Relaxed crystal structures

Mg2TaN3 (C2/m), relaxed in HSE06:
{"group": "C2/m", "cell": {"a": 5.343, "b": 9.237, "c": 5.346, "beta": 109.65}, "sites": [["Ta", "4g", 0, 0.1681, 0], ["Mg", "2b", 0, 0.5, 0], ["Mg", "2c", 0, 0, 0.5], ["Mg", "4h", 0, 0.6627, 0.5], ["N", "4i", 0.2296, 0, 0.2372], ["N", "8j", 0.2524, 0.3253, 0.2321]]}

Mg3Ta3N7 (R3), relaxed in HSE06:
{"group": "R3", "cell": {"a": 8.119, "c": 7.578}, "sites": [["Ta", "9b", 0.4206, 0.141, 0], ["Mg", "9b", 0.5652, 0.8525, -0.0171], ["N", "3a", 0, 0, 0.5094], ["N", "9b", 0.4108, 0.1119, 0.4975], ["N", "9b", 0.5811, 0.8581, 0.4738]]}

Mg3Hf2Ta2N8 (C2/m), relaxed in HSE06:
{"group": "C2/m", "cell": {"a": 10.847, "b": 6.309, "c": 6.199, "beta": 124.92}, "sites": [["Ta", "2d", 0, 0.5, 0.5], ["Ta", "2b", 0, 0.5, 0], ["Hf", "4f", 0.25, 0.25, 0.5], ["Mg", "2c", 0, 0, 0.5], ["Mg", "4e", 0.25, 0.25, 0], ["N", "4i", 0.268, 0, 0.2773], ["N", "8j", 0.9956, 0.2759, 0.7434], ["N", "4i", 0.2591, 0, 0.7543]]}

MgHfN2 (Fd-3m), no spin, relaxed in HSE06:
{"group": "Fd-3m", "origin": 2, "cell": {"a": 8.958}, "sites": [["Mg", "16c", 0, 0, 0], ["Hf", "16d", 0.5, 0.5, 0.5], ["N", "32e", 0.2547, 0.2547, 0.2547]]}

Mg6Hf9N16 (P-42m), relaxed in HSE06:
{"group": "P-42m", "cell": {"a": 6.269, "c": 9.167}, "sites": [["Hf", "1d", 0.5, 0.5, 0], ["Hf", "2e", 0.5, 0, 0], ["Hf", "4n", 0.242, 0.242, 0.7508], ["Hf", "1c", 0, 0, 0.5], ["Hf", "1b", 0.5, 0.5, 0.5], ["Mg", "4n", 0.2485, 0.2485, 0.2507], ["Mg", "2f", 0.5, 0, 0.5], ["N", "4n", 0.2619, 0.2619, 0.9866], ["N", "2g", 0, 0, 0.2691], ["N", "2h", 0.5, 0.5, 0.2543], ["N", "4m", 0, 0.5, 0.2383], ["N", "4n", 0.2517, 0.2517, 0.511]]}

Mg4Hf7N12 (C2), relaxed in HSE06:
{"group": "C2", "cell": {"a": 6.276, "b": 18.825, "c": 5.527, "beta": 124.47}, "sites": [["Hf", "2a", 0, 0.164, 0], ["Mg", "2a", 0, 0.3335, 0], ["Hf", "2a", 0, 0.5076, 0], ["Mg", "2a", 0, 0.6718, 0], ["Hf", "2a", 0, 0.8379, 0], ["Mg", "2b", 0, 0.0849, 0.5], ["Hf", "2b", 0, 0.2485, 0.5], ["Hf", "2b", 0, 0.4213, 0.5], ["Hf", "2b", 0, 0.589, 0.5], ["Mg", "2b", 0, 0.7532, 0.5], ["Hf", "2b", 0, 0.9221, 0.5], ["N", "4c", 0.2558, 0.9151, -0.0049], ["N", "4c", 0.2745, 0.0907, 0.0266], ["N", "4c", 0.2391, 0.2528, 0.9775], ["N", "4c", 0.2712, 1.0001, 0.5348], ["N", "4c", 0.2381, 0.1694, 0.4785], ["N", "4c", 0.2573, 0.3386, 0.5204]]}

Mg6Hf9N16 (P2), relaxed in HSE06:
{"group": "P2", "cell": {"a": 6.269, "b": 12.537, "c": 5.533, "beta": 124.43}, "sites": [["Hf", "1a", 0, 0.246, 0], ["Mg", "1a", 0, 0.5025, 0], ["Hf", "1a", 0, 0.7571, 0], ["Hf", "1c", 0.5, 0.0119, 0], ["Mg", "1c", 0.5, 0.2572, 0], ["Hf", "1c", 0.5, 0.5021, 0], ["Mg", "1c", 0.5, 0.751, 0], ["Mg", "1b", 0, 0.1286, 0.5], ["Hf", "1b", 0, 0.3773, 0.5], ["Mg", "1b", 0, 0.6281, 0.5], ["Hf", "1b", 0, 0.8831, 0.5], ["Hf", "1d", 0.5, 0.8819, 0.5], ["Hf", "1d", 0.5, 0.1343, 0.5], ["Mg", "1d", 0.5, 0.3782, 0.5], ["Hf", "1d", 0.5, 0.6223, 0.5], ["N", "2e", 0.2556, 0.8719, 0.9952], ["N", "2e", 0.2744, 0.1362, 0.0261], ["N", "2e", 0.239, 0.3805, 0.9768], ["N", "2e", 0.261, 0.6275, 0.0221], ["N", "2e", 0.2715, -0.0003, 0.5359], ["N", "2e", 0.2376, 0.2533, 0.4772], ["N", "2e", 0.2422, 0.7575, 0.4785], ["N", "2e", 0.2597, 0.5046, 0.5185]]}

Mg6Ti9N16 (P2), relaxed in HSE06:
{"group": "P2", "cell": {"a": 5.952, "b": 11.924, "c": 5.204, "beta": 124.72}, "sites": [["Ti", "1a", 0, 0.244, 0], ["Mg", "1a", 0, 0.5093, 0], ["Ti", "1a", 0, 0.7706, 0], ["Ti", "1c", 0.5, 0.0136, 0], ["Mg", "1c", 0.5, 0.2621, 0], ["Ti", "1c", 0.5, 0.5078, 0], ["Mg", "1c", 0.5, 0.7566, 0], ["Mg", "1b", 0, 0.1298, 0.5], ["Ti", "1b", 0, 0.382, 0.5], ["Mg", "1b", 0, 0.6365, 0.5], ["Ti", "1b", 0, 0.8883, 0.5], ["Ti", "1d", 0.5, 0.888, 0.5], ["Ti", "1d", 0.5, 0.1374, 0.5], ["Mg", "1d", 0.5, 0.3827, 0.5], ["Ti", "1d", 0.5, 0.6253, 0.5], ["N", "2e", 0.249, 0.8816, 0.9951], ["N", "2e", 0.269, 0.1368, 0.0287], ["N", "2e", 0.2384, 0.3864, 0.9688], ["N", "2e", 0.265, 0.6342, 0.0278], ["N", "2e", 0.2753, 1.003, 0.5385], ["N", "2e", 0.2366, 0.2563, 0.473], ["N", "2e", 0.2405, 0.7681, 0.4757], ["N", "2e", 0.263, 0.5113, 0.5207]]}

Mg6Hf9N16 (I-42m), relaxed in HSE06:
{"group": "I-42m", "cell": {"a": 6.27, "c": 18.322}, "sites": [["Hf", "2b", 0, 0, 0.5], ["Hf", "4c", 0, 0.5, 0], ["Hf", "8i", 0.2396, 0.2396, 0.8753], ["Hf", "4e", 0, 0, 0.2535], ["Mg", "8i", 0.2478, 0.2478, 0.1255], ["Mg", "4d", 0, 0.5, 0.25], ["N", "8i", 0.2614, 0.2614, 0.9934], ["N", "4e", 0, 0, 0.1368], ["N", "4e", 0, 0, 0.3741], ["N", "8h", 0, 0.5, 0.1192], ["N", "8i", 0.2503, 0.2503, 0.2554]]}

Mg6Hf9N16 (C2/m), relaxed in HSE06:
{"group": "C2/m", "cell": {"a": 10.503, "b": 3.189, "c": 22.349, "beta": 105.51}, "sites": [["Hf", "4i", 0.3358, 0, 0.0586], ["Hf", "4i", 0.6372, 0, 0.1209], ["Mg", "4i", 0.9537, 0, 0.19], ["Hf", "4i", 0.2585, 0, 0.2486], ["Mg", "4i", 0.571, 0, 0.3127], ["Hf", "4i", 0.8804, 0, 0.3744], ["Mg", "4i", 0.1905, 0, 0.4374], ["Hf", "2d", 0, 0.5, 0.5], ["N", "4i", 0.6984, 0, 0.0392], ["N", "4i", 0.9878, 0, 0.0967], ["N", "4i", 0.2868, 0, 0.1542], ["N", "4i", 0.6137, 0, 0.2186], ["N", "4i", 0.9086, 0, 0.2806], ["N", "4i", 0.2329, 0, 0.3431], ["N", "4i", 0.5284, 0, 0.4061], ["N", "4i", 0.8523, 0, 0.4684]]}
